Relaxed structures from a DFT study of an O vacancy near the interface of amorphous HfO2 on amorphous InGaZnO4

They can include metastable forms and reference structures, such as a clean host or a free molecule. Learned potentials proposed many of the starting structures, and made any amorphous part.

A reaction's end (Ga20Hf40In20O159Zn20), relaxed in r2SCAN:
259
Lattice="11 0 0 0 11 0 0 0 26.3517" pbc="T T T"
O 7.896 1.082 0.069
O 6.056 8.425 0.075
In 1.718 9.347 0.238
O 4.394 5.7 0.409
O 5.185 0.126 0.47
O 3.439 8.293 0.634
Ga 0.864 4.337 0.723
In 9.579 2.135 0.929
O 10.38 5.594 0.894
Zn 5.235 2.052 1.008
O 0.217 7.968 1.143
Zn 6.999 7.494 1.521
O 7.641 9.789 1.517
O 7.173 5.416 1.691
In 4.87 9.584 1.795
In 1.899 1.057 1.943
In 9.707 9.558 1.879
O 0.767 10.296 1.881
O 0.734 2.84 1.996
O 1.856 5.369 1.982
Zn 7.28 0.609 2.075
In 3.628 6.64 2.11
O 3.663 2.208 2.232
Ga 8.992 5.502 2.241
O 8.771 7.445 2.314
O 6.597 2.424 2.405
Ga 0.669 6.777 2.494
O 9.264 0.843 2.667
O 9.219 3.656 2.667
O 5.366 7.745 2.704
O 3.234 10.46 2.825
Zn 3.005 3.836 2.949
Zn 6.192 4.215 2.943
O 2.026 7.815 3.149
O 5.867 10.846 3.393
O 4.547 5.034 3.533
O 10.471 5.935 3.646
Ga 1.691 9.614 3.609
Zn 4.27 0.945 3.715
In 0.112 3.853 3.809
Zn 8.129 2.462 3.894
O 10.301 9.281 3.946
O 1.234 0.601 4.115
O 7.706 5.91 4.523
In 9.116 7.59 4.529
In 10.189 0.364 4.612
O 2.013 4.107 4.594
In 5.839 7.045 4.595
Ga 6.805 10.331 4.863
O 7.237 8.586 4.995
O 6.733 3.277 5.071
O 3.787 7.034 5.136
O 8.133 0.651 5.236
O 10.201 2.632 5.201
O 3.722 1.718 5.377
O 2.118 9.45 5.484
In 3.614 4.979 5.603
Ga 7.239 4.81 5.945
In 2.037 0.612 6.121
Zn 5.376 2.121 6.106
O 5.655 5.689 6.363
Ga 3.16 8.191 6.381
O 5.918 10.95 6.366
O 9.932 7.506 6.471
O 10.96 10.73 6.503
Zn 0.414 8.788 6.758
Ga 10.615 3.05 6.957
Ga 7.696 0.929 7.087
O 0.077 4.766 7.428
O 8.341 4.883 7.419
O 1.846 7.464 7.451
Ga 4.841 9.87 7.489
O 0.98 1.92 7.62
O 3.254 4.497 7.577
Ga 9.763 6.092 7.585
O 6.438 2.202 7.699
Zn 5.421 7.192 7.665
O 9.166 2.154 7.755
O 3.164 10.741 7.751
Zn 1.727 5.63 8.122
O 8.455 10.578 8.068
In 10.385 0.389 8.445
O 7.108 7.32 8.613
O 0.581 9.55 8.848
In 7.781 3.436 8.922
O 5.71 10.369 9.044
Zn 2.005 2.29 9.174
Ga 4.199 4.54 9.238
O 4.476 6.468 9.204
O 10.234 6.676 9.325
In 7.542 9.198 9.268
Ga 2.359 10.019 9.275
Zn 5.45 1.343 9.404
O 3.916 2.68 9.545
O 6.074 4.48 9.976
O 3.606 8.907 10.024
O 2.392 5.389 10.109
Ga 10.881 8.336 10.069
O 2.126 0.483 10.306
O 7.125 1.949 10.272
O 10.06 0.937 10.412
In 6.304 6.594 10.492
Ga 3.132 7.137 10.53
O 8.998 3.957 10.584
O 9.256 9.031 10.599
Ga 9.608 5.684 10.773
O 1.309 2.767 10.951
O 1.367 7.885 11.07
O 6.477 8.755 11.099
Ga 4.91 9.829 11.098
O 5.038 0.657 11.296
In 8.274 0.645 11.357
Zn 0.618 0.613 11.563
In 3.378 1.837 11.572
Ga 1.691 4.414 11.642
O 8.148 6.43 11.585
Zn 6.737 3.327 11.69
O 4.533 6.727 11.841
O 10.981 5.217 11.9
O 3.475 3.909 12.153
In 9.86 3.219 12.433
In 8.553 8.433 12.538
O 0.266 9.944 12.556
O 4.226 9.401 12.784
O 7.916 2.161 12.88
Ga 4.458 5.224 12.87
Ga 1.038 8.319 12.954
O 8.049 10.492 13.022
O 6.176 4.515 13.129
O 10.766 1.548 13.201
O 2.642 1.011 13.329
O 1.998 6.688 13.436
O 10.369 7.479 13.353
Zn 5.516 8.243 13.481
O 1.154 3.912 13.586
Zn 7.748 5.77 13.689
O 7.208 7.6 13.843
Zn 10.26 10.704 13.949
O 9.375 4.593 13.973
Hf 0.207 5.722 14.119
Zn 3.276 10.315 14.148
Hf 1.424 2.118 14.46
Hf 7.415 0.967 14.617
O 4.254 5.523 14.699
O 1.84 8.854 14.729
O 5.648 2.257 15.06
Hf 2.979 7.136 15.255
O 4.704 8.213 15.318
Hf 5.658 4.236 15.389
O 8.962 10.876 15.383
O 0.666 0.314 15.512
O 8.426 2.353 15.711
O 7.335 5.193 15.665
O 6.086 10.832 15.719
O 2.875 2.619 15.839
O 1.641 5.657 15.819
O 0.086 2.792 15.927
O 10.188 6.013 15.904
O 3.347 10.731 16.053
Hf 9.182 4.263 16.187
Hf 4.52 1.264 16.517
Hf 9.997 1.155 16.564
Hf 1.309 9.738 16.707
Hf 5.836 9.04 16.765
O 7.514 8.052 16.918
O 2.399 7.856 17.128
O 10.801 8.262 17.121
O 5.37 4.278 17.324
Hf 0.595 6.413 17.434
Hf 1.762 3.355 17.471
O 10.883 4.342 17.644
O 10.48 10.606 17.819
O 5.088 7.408 17.905
O 5.852 1.474 18.029
O 8.305 4.616 17.955
Hf 6.747 6.11 18.132
Hf 9.04 8.759 18.129
O 9.33 1.988 18.291
O 3.467 2.278 18.256
O 2.249 10.269 18.346
O 2.112 5.146 18.545
O 5.102 9.926 18.515
O 7.959 10.408 18.554
O 1.023 1.987 18.658
Hf 3.546 8.502 19.002
Hf 5.216 3.218 19.142
O 8.119 7.184 19.185
Hf 9.831 3.787 19.298
O 10.593 6.13 19.311
Hf 9.671 0.431 19.634
Hf 6.312 0.256 19.737
Hf 2.554 0.848 19.676
O 5.842 5.295 19.685
O 1.668 7.776 19.683
O 9.979 8.925 19.969
O 6.842 2.51 20.161
O 4.558 1.278 20.366
Hf 1.391 5.768 20.366
O 8.64 4.787 20.537
O 0.511 0.171 20.607
O 4.27 7.602 20.647
O 2.994 9.931 20.61
O 0.428 4.039 20.724
O 9.695 2.211 20.752
O 4.159 3.837 20.775
O 8.112 0.177 20.917
Hf 9.264 6.701 20.897
Hf 0.797 9.125 21.03
O 2.268 1.999 21.383
O 5.987 9.929 21.436
Hf 4.683 5.725 21.572
Hf 7.541 3.544 21.73
O 0.165 7.025 21.746
O 7.908 7.833 21.848
Hf 0.378 2.246 21.875
O 2.557 5.939 21.977
Hf 4.184 9.239 22.243
Hf 4.128 2.34 22.308
O 6.521 5.213 22.271
Hf 7.906 9.781 22.383
O 2.079 8.692 22.599
O 10.076 9.553 22.564
O 4.036 0.241 22.834
O 6.166 2.433 22.879
O 8.965 5.647 22.865
O 5.088 7.398 23.08
O 8.734 2.887 23.238
O 4.157 4.294 23.195
Hf 1.531 6.963 23.441
O 0.612 0.816 23.453
O 0.414 3.4 23.526
Hf 7.266 6.729 23.556
O 8.523 0.12 24.018
O 7.267 8.772 24.105
O 3.265 2.135 24.294
Hf 9.694 4.423 24.339
Hf 10.407 10.411 24.368
O 3.973 9.284 24.489
O 6.13 0.32 24.571
Hf 7.329 2.004 24.569
O 0.104 6.019 24.606
O 2.957 6.34 24.692
Hf 4.134 0.257 24.865
O 5.904 5.853 24.868
O 0.622 8.629 24.889
Hf 1.202 2.059 25.008
Hf 3.986 4.343 25.159
O 8.493 6.388 25.265
Hf 4.589 7.43 25.269
O 8.211 3.644 25.564
O 5.558 3.079 25.738
Hf 7.295 10.036 25.777
O 10.812 0.785 25.93
O 10.727 3.328 25.931
Hf 10.168 7.272 25.876
O 9.316 9.255 25.906
O 2.246 3.693 26.008
O 2.396 0.405 26.125
Zn 6.812 4.819 26.247

A reaction's end (Ga20H2Hf40In20O159Zn20), relaxed in HSE06:
261
Lattice="11 0 0 0 11 0 0 0 26.3517" pbc="T T T"
O 7.921 1.108 0.069
O 6.053 8.452 0.078
In 1.702 9.364 0.243
O 4.367 5.726 0.394
O 5.183 0.136 0.492
O 3.422 8.319 0.623
Ga 0.847 4.321 0.717
O 10.394 5.599 0.857
Zn 5.214 2.062 1.019
In 9.612 2.088 0.951
O 0.205 7.971 1.136
Zn 6.975 7.471 1.507
O 7.685 9.809 1.499
O 7.173 5.405 1.66
In 4.86 9.586 1.792
In 9.706 9.503 1.883
O 0.747 10.295 1.891
In 1.897 1.042 1.952
O 0.731 2.819 1.992
O 1.848 5.36 1.971
Zn 7.264 0.609 2.076
In 3.601 6.653 2.076
O 3.636 2.2 2.249
Ga 8.997 5.488 2.18
O 8.761 7.42 2.281
O 6.569 2.424 2.418
Ga 0.661 6.766 2.474
O 9.235 3.664 2.626
O 9.218 0.908 2.743
O 5.328 7.733 2.675
O 3.224 10.452 2.823
Zn 3.007 3.849 2.946
Zn 6.203 4.226 2.934
O 2.013 7.81 3.127
O 5.87 10.833 3.404
O 4.551 5.041 3.536
O 10.463 5.915 3.604
Ga 1.698 9.605 3.608
Zn 4.271 0.936 3.715
In 0.106 3.847 3.796
Zn 8.153 2.464 3.861
O 10.236 9.259 3.939
O 1.21 0.557 4.138
O 7.673 5.871 4.503
In 9.087 7.539 4.489
In 10.171 0.325 4.634
O 2.004 4.106 4.584
In 5.794 6.991 4.552
O 7.184 8.533 4.848
Ga 6.796 10.295 4.879
O 6.776 3.227 5.091
O 3.767 7.019 5.15
O 10.217 2.625 5.189
O 8.152 0.546 5.33
O 3.726 1.658 5.4
O 2.086 9.419 5.481
In 3.581 4.984 5.604
Ga 7.232 4.785 5.94
In 2.023 0.574 6.124
Zn 5.392 2.081 6.106
O 5.646 5.667 6.339
O 10.009 7.376 6.377
Ga 3.148 8.182 6.392
O 5.924 10.901 6.392
O 10.9 10.688 6.538
Zn 0.401 8.746 6.743
Ga 10.633 3.021 6.945
H 8.019 8.616 6.88
H 8.415 9.223 7.044
Ga 7.709 0.934 7.138
O 0.093 4.72 7.45
O 8.321 4.887 7.423
O 1.844 7.454 7.465
Ga 4.813 9.856 7.499
O 0.986 1.88 7.61
O 3.264 4.499 7.573
Ga 9.788 6.039 7.572
O 6.437 2.193 7.712
Zn 5.41 7.13 7.679
O 3.123 10.695 7.741
O 9.18 2.176 7.757
Zn 1.734 5.619 8.139
O 8.386 10.776 8.391
In 10.399 0.401 8.487
O 7.061 7.333 8.666
In 7.777 3.432 8.93
O 0.555 9.537 8.866
O 5.656 10.338 9.062
Zn 2.026 2.252 9.166
Ga 4.202 4.528 9.242
O 4.454 6.446 9.221
O 10.204 6.654 9.315
In 7.493 9.197 9.331
Ga 2.335 9.992 9.281
Zn 5.462 1.325 9.425
O 3.925 2.678 9.542
O 6.074 4.488 9.972
O 3.572 8.888 10.048
O 2.376 5.38 10.121
Ga 10.861 8.31 10.068
O 2.138 0.469 10.294
O 7.115 1.967 10.295
O 10.101 0.969 10.444
In 6.28 6.589 10.518
Ga 3.114 7.118 10.545
O 8.97 3.954 10.608
O 9.243 8.997 10.61
Ga 9.587 5.678 10.78
O 1.349 2.748 10.949
O 1.341 7.864 11.071
O 6.44 8.75 11.133
Ga 4.872 9.824 11.11
O 5.016 0.649 11.305
In 8.305 0.68 11.337
Zn 0.651 0.63 11.586
In 3.381 1.845 11.568
Ga 1.684 4.397 11.643
O 8.132 6.429 11.592
Zn 6.746 3.353 11.697
O 4.516 6.712 11.847
O 10.966 5.193 11.896
O 3.474 3.906 12.158
In 9.839 3.232 12.461
In 8.556 8.442 12.543
O 0.289 9.956 12.566
O 4.21 9.402 12.8
O 7.92 2.169 12.885
Ga 4.443 5.221 12.885
Ga 1.028 8.324 12.951
O 8.085 10.515 12.992
O 6.165 4.526 13.145
O 10.768 1.583 13.219
O 2.628 1.028 13.317
O 10.365 7.483 13.345
O 1.99 6.708 13.443
Zn 5.524 8.273 13.499
O 1.163 3.93 13.591
Zn 7.739 5.791 13.7
O 7.22 7.629 13.846
Zn 10.261 10.729 13.937
O 9.377 4.608 13.982
Hf 0.21 5.732 14.116
Zn 3.248 10.332 14.144
Hf 1.428 2.134 14.465
Hf 7.422 0.981 14.616
O 4.249 5.53 14.708
O 1.831 8.861 14.742
O 5.655 2.27 15.081
Hf 2.977 7.156 15.258
O 4.71 8.215 15.334
Hf 5.656 4.248 15.4
O 8.959 10.893 15.376
O 0.667 0.325 15.512
O 8.441 2.364 15.704
O 7.337 5.195 15.662
O 6.088 10.842 15.717
O 2.881 2.626 15.846
O 1.64 5.681 15.815
O 0.105 2.798 15.941
O 10.195 6.017 15.902
O 3.344 10.748 16.053
Hf 9.179 4.278 16.186
Hf 4.525 1.267 16.526
Hf 10.002 1.162 16.557
Hf 1.313 9.747 16.71
Hf 5.842 9.049 16.773
O 7.516 8.054 16.935
O 2.402 7.868 17.133
O 10.805 8.267 17.126
O 5.387 4.303 17.337
Hf 0.594 6.417 17.428
Hf 1.763 3.358 17.476
O 10.883 4.351 17.647
O 10.483 10.612 17.805
O 5.1 7.427 17.919
O 5.857 1.488 18.04
O 8.308 4.628 17.953
Hf 9.046 8.764 18.131
Hf 6.749 6.121 18.151
O 9.339 1.982 18.285
O 3.475 2.289 18.257
O 2.256 10.276 18.352
O 2.102 5.156 18.541
O 5.103 9.943 18.509
O 7.962 10.41 18.553
O 1.038 2.001 18.671
Hf 3.549 8.518 19.008
Hf 5.222 3.227 19.148
O 8.132 7.196 19.198
Hf 9.833 3.771 19.291
O 10.596 6.151 19.313
Hf 9.684 0.417 19.632
Hf 6.32 0.268 19.737
Hf 2.561 0.857 19.68
O 5.842 5.306 19.698
O 1.677 7.785 19.689
O 9.989 8.989 19.96
O 6.841 2.525 20.177
O 4.563 1.29 20.368
Hf 1.381 5.778 20.358
O 8.643 4.777 20.525
O 0.532 0.181 20.61
O 3.003 9.941 20.612
O 9.724 2.196 20.731
O 0.418 4.05 20.726
O 4.269 7.615 20.654
O 4.172 3.844 20.783
O 8.116 0.181 20.911
Hf 9.263 6.682 20.898
Hf 0.806 9.136 21.024
O 2.277 2.009 21.388
O 5.998 9.935 21.434
Hf 4.676 5.736 21.577
Hf 7.532 3.572 21.74
O 0.163 7.038 21.736
Hf 0.385 2.249 21.868
O 7.931 7.834 21.858
O 2.55 5.944 21.968
Hf 4.193 9.25 22.241
Hf 4.133 2.347 22.311
O 6.511 5.236 22.277
Hf 7.913 9.782 22.374
O 2.082 8.702 22.595
O 10.079 9.563 22.567
O 4.056 0.255 22.843
O 8.947 5.626 22.848
O 6.176 2.453 22.896
O 5.086 7.414 23.08
O 8.757 2.874 23.204
O 4.149 4.298 23.196
Hf 1.536 6.973 23.424
O 0.606 0.824 23.456
O 0.418 3.395 23.529
Hf 7.263 6.742 23.557
O 8.521 0.126 24.018
O 7.26 8.791 24.097
O 3.257 2.135 24.299
Hf 9.698 4.421 24.317
Hf 10.41 10.412 24.363
Hf 7.362 1.998 24.548
O 3.981 9.302 24.48
O 6.134 0.342 24.6
O 0.103 6.029 24.573
O 2.958 6.36 24.679
Hf 4.139 0.267 24.872
O 5.901 5.888 24.875
O 0.631 8.643 24.893
Hf 1.198 2.06 25.004
Hf 3.961 4.363 25.154
O 8.507 6.416 25.238
Hf 4.584 7.452 25.264
O 8.177 3.676 25.483
O 5.516 3.118 25.77
Hf 10.177 7.279 25.848
Hf 7.31 10.046 25.772
O 10.826 0.772 25.935
O 10.698 3.309 25.935
O 9.322 9.252 25.881
O 2.222 3.703 25.994
O 2.398 0.402 26.138
Zn 6.775 4.79 26.227

A reaction's end (Ga20H2Hf40In20O159Zn20), relaxed in HSE06:
261
Lattice="11 0 0 0 11 0 0 0 26.3517" pbc="T T T"
O 7.923 1.104 0.056
O 6.031 8.473 0.142
In 1.701 9.374 0.251
O 4.373 5.722 0.418
O 5.16 0.163 0.473
Ga 0.83 4.357 0.714
O 3.401 8.308 0.665
O 10.352 5.61 0.822
In 9.593 2.121 0.928
Zn 5.165 2.092 1.016
O 0.206 7.959 1.185
O 7.706 9.829 1.504
Zn 6.933 7.543 1.625
O 7.137 5.474 1.709
In 4.811 9.63 1.795
In 1.865 1.077 1.924
In 9.7 9.486 1.924
O 0.721 10.313 1.882
Zn 7.239 0.66 2.006
O 0.701 2.852 1.978
O 1.807 5.41 1.972
Ga 8.982 5.531 2.127
In 3.614 6.627 2.12
O 3.601 2.233 2.24
O 6.609 2.533 2.267
O 8.738 7.437 2.353
O 9.223 3.722 2.59
Ga 0.67 6.808 2.57
O 9.187 0.967 2.766
O 5.254 7.796 2.79
O 3.183 10.52 2.796
Zn 2.926 3.865 2.938
Zn 6.134 4.257 2.961
O 2.031 7.814 3.265
O 5.839 10.966 3.295
O 4.463 4.998 3.555
O 10.415 5.953 3.648
Ga 1.656 9.666 3.599
Zn 4.204 0.997 3.755
Zn 8.138 2.491 3.761
In 0.023 3.844 3.794
O 10.329 9.26 3.97
O 1.181 0.64 4.122
In 9.061 7.546 4.549
In 10.158 0.347 4.649
O 1.891 4.117 4.566
O 7.29 8.68 4.625
In 5.767 7.201 4.713
O 7.408 5.904 4.768
Ga 6.749 10.371 4.77
O 6.741 3.121 4.968
O 10.106 2.662 5.207
O 8.126 0.495 5.365
O 3.678 1.949 5.404
O 3.848 6.743 5.445
O 2.309 9.574 5.373
In 3.536 4.64 5.684
Ga 7.074 4.573 6.008
O 5.482 10.846 6.006
In 2.017 0.657 6.113
Zn 5.462 1.95 6.071
Ga 2.808 8.022 6.152
H 6.08 7.833 6.524
O 10.983 10.737 6.539
O 9.639 7.53 6.556
Ga 10.571 3.143 6.939
O 5.432 4.79 6.914
Zn 0.086 8.811 6.933
Ga 7.953 0.868 7.173
H 4.111 8.549 7.202
O 1.528 7.474 7.278
O 8.234 4.726 7.416
Ga 4.67 10.043 7.426
O 0.972 2.001 7.531
O 10.842 4.856 7.5
O 6.574 1.99 7.647
Zn 5.816 6.739 7.648
O 2.919 4.455 7.68
Ga 9.406 6.163 7.749
O 9.265 2.121 7.832
O 3.051 10.858 7.837
Zn 1.474 5.742 8.203
O 8.638 10.517 8.179
In 10.554 0.484 8.561
Zn 2.21 2.858 8.744
O 7.494 7.064 8.703
Ga 4.593 4.448 8.787
O 5.861 10.284 8.756
O 0.524 9.534 8.889
In 7.847 3.326 8.979
O 4.616 6.349 9.121
In 7.581 9.081 9.194
Zn 5.537 1.228 9.32
O 4.127 2.682 9.28
Ga 2.31 9.989 9.332
O 10.241 6.687 9.416
O 6.241 4.43 9.932
O 3.634 8.846 9.919
O 2.152 5.678 10.092
Ga 10.848 8.353 10.168
O 7.14 1.848 10.315
O 2.002 0.302 10.49
O 10.053 0.97 10.512
In 6.379 6.515 10.55
Ga 3.22 7.104 10.477
O 1.491 2.874 10.566
O 9.008 3.921 10.639
O 9.203 9.047 10.66
Ga 9.636 5.646 10.838
O 6.417 8.687 10.935
O 4.877 0.546 11.058
O 1.384 8.09 11.137
Ga 4.87 9.728 11.098
In 3.262 1.819 11.314
In 8.278 0.542 11.402
Ga 1.731 4.442 11.464
Zn 0.533 0.407 11.663
Zn 6.761 3.273 11.694
O 8.193 6.404 11.664
O 4.566 6.675 11.78
O 0.009 5.096 11.916
O 3.489 3.905 11.986
In 9.85 3.147 12.453
In 8.708 8.456 12.642
O 10.975 9.808 12.666
Ga 4.444 5.171 12.814
O 4.307 9.373 12.814
O 7.951 2.109 12.904
Ga 1.026 8.286 12.994
O 6.17 4.483 13.099
O 7.91 10.457 13.076
O 2.724 1.047 13.242
O 10.862 1.539 13.21
O 10.415 7.342 13.348
O 2.029 6.669 13.447
O 1.285 3.866 13.543
Zn 7.784 5.754 13.649
Zn 5.639 8.316 13.569
O 7.305 7.618 13.855
O 9.435 4.537 13.979
Hf 0.295 5.62 14.1
Zn 3.309 10.356 14.107
Zn 10.343 10.754 14.119
Hf 1.544 2.122 14.43
O 4.273 5.513 14.644
Hf 7.452 0.956 14.66
O 1.874 8.866 14.693
O 5.713 2.258 15.106
Hf 3.012 7.127 15.233
Hf 5.665 4.241 15.381
O 4.747 8.189 15.352
O 0.719 0.309 15.53
O 8.992 10.904 15.459
O 7.361 5.165 15.59
O 8.519 2.364 15.722
O 2.969 2.634 15.836
O 1.705 5.63 15.831
O 6.108 10.829 15.752
O 0.212 2.794 15.923
O 10.255 5.993 15.874
O 3.374 10.744 16.029
Hf 9.182 4.293 16.161
Hf 4.555 1.259 16.535
Hf 10.075 1.205 16.609
Hf 1.347 9.724 16.713
Hf 5.852 9.044 16.803
O 7.527 8.051 16.952
O 2.414 7.861 17.107
O 10.819 8.264 17.12
O 5.422 4.33 17.33
Hf 1.788 3.363 17.444
Hf 0.608 6.402 17.408
O 10.886 4.333 17.642
O 10.495 10.611 17.832
O 8.31 4.664 17.934
O 5.102 7.436 17.948
O 5.876 1.498 18.055
Hf 9.065 8.777 18.138
Hf 6.756 6.133 18.181
O 9.345 1.991 18.314
O 3.492 2.301 18.259
O 2.285 10.271 18.344
O 2.105 5.158 18.54
O 5.108 9.955 18.528
O 1.054 1.966 18.601
O 7.968 10.409 18.58
Hf 3.556 8.521 19.023
Hf 5.232 3.24 19.148
O 8.135 7.217 19.218
Hf 9.827 3.797 19.291
O 10.601 6.153 19.303
Hf 9.678 0.424 19.653
Hf 2.564 0.864 19.672
O 5.842 5.319 19.715
O 1.686 7.794 19.691
Hf 6.323 0.277 19.754
O 9.998 8.977 19.974
O 6.845 2.54 20.186
Hf 1.383 5.784 20.349
O 4.565 1.296 20.373
O 8.632 4.8 20.517
O 0.532 0.191 20.608
O 2.998 9.949 20.62
O 0.423 4.051 20.705
O 4.272 7.628 20.673
O 9.713 2.218 20.753
O 4.177 3.851 20.783
O 8.115 0.189 20.936
Hf 9.269 6.704 20.904
Hf 0.812 9.144 21.034
O 2.275 2.022 21.372
O 5.997 9.943 21.452
Hf 4.675 5.741 21.589
O 0.172 7.044 21.738
Hf 7.545 3.585 21.752
Hf 0.386 2.266 21.871
O 7.94 7.847 21.881
O 2.549 5.944 21.967
Hf 4.13 2.356 22.308
O 6.508 5.239 22.293
Hf 4.192 9.256 22.255
Hf 7.906 9.796 22.399
O 2.086 8.706 22.606
O 10.085 9.572 22.577
O 4.046 0.263 22.846
O 8.946 5.621 22.838
O 6.165 2.465 22.889
O 5.08 7.417 23.096
O 4.144 4.311 23.199
O 8.726 2.897 23.253
Hf 1.548 6.971 23.425
O 0.601 0.841 23.455
O 0.406 3.416 23.523
Hf 7.263 6.745 23.564
O 8.517 0.115 24.029
O 7.232 8.788 24.121
O 3.247 2.154 24.299
Hf 9.676 4.452 24.347
Hf 10.408 10.428 24.371
O 3.981 9.309 24.505
O 6.132 0.348 24.593
Hf 7.315 2.038 24.576
O 0.114 6.042 24.575
O 2.968 6.368 24.693
Hf 4.133 0.281 24.875
O 5.91 5.906 24.902
O 0.639 8.656 24.912
Hf 1.188 2.086 24.996
Hf 3.953 4.375 25.154
O 8.534 6.42 25.216
Hf 4.592 7.463 25.29
O 8.166 3.697 25.541
O 5.515 3.118 25.736
Hf 7.311 10.05 25.776
O 10.816 0.803 25.936
O 10.698 3.334 25.924
Hf 10.194 7.299 25.852
O 9.323 9.25 25.883
O 2.215 3.726 26.003
O 2.382 0.412 26.131
Zn 6.747 4.806 26.285
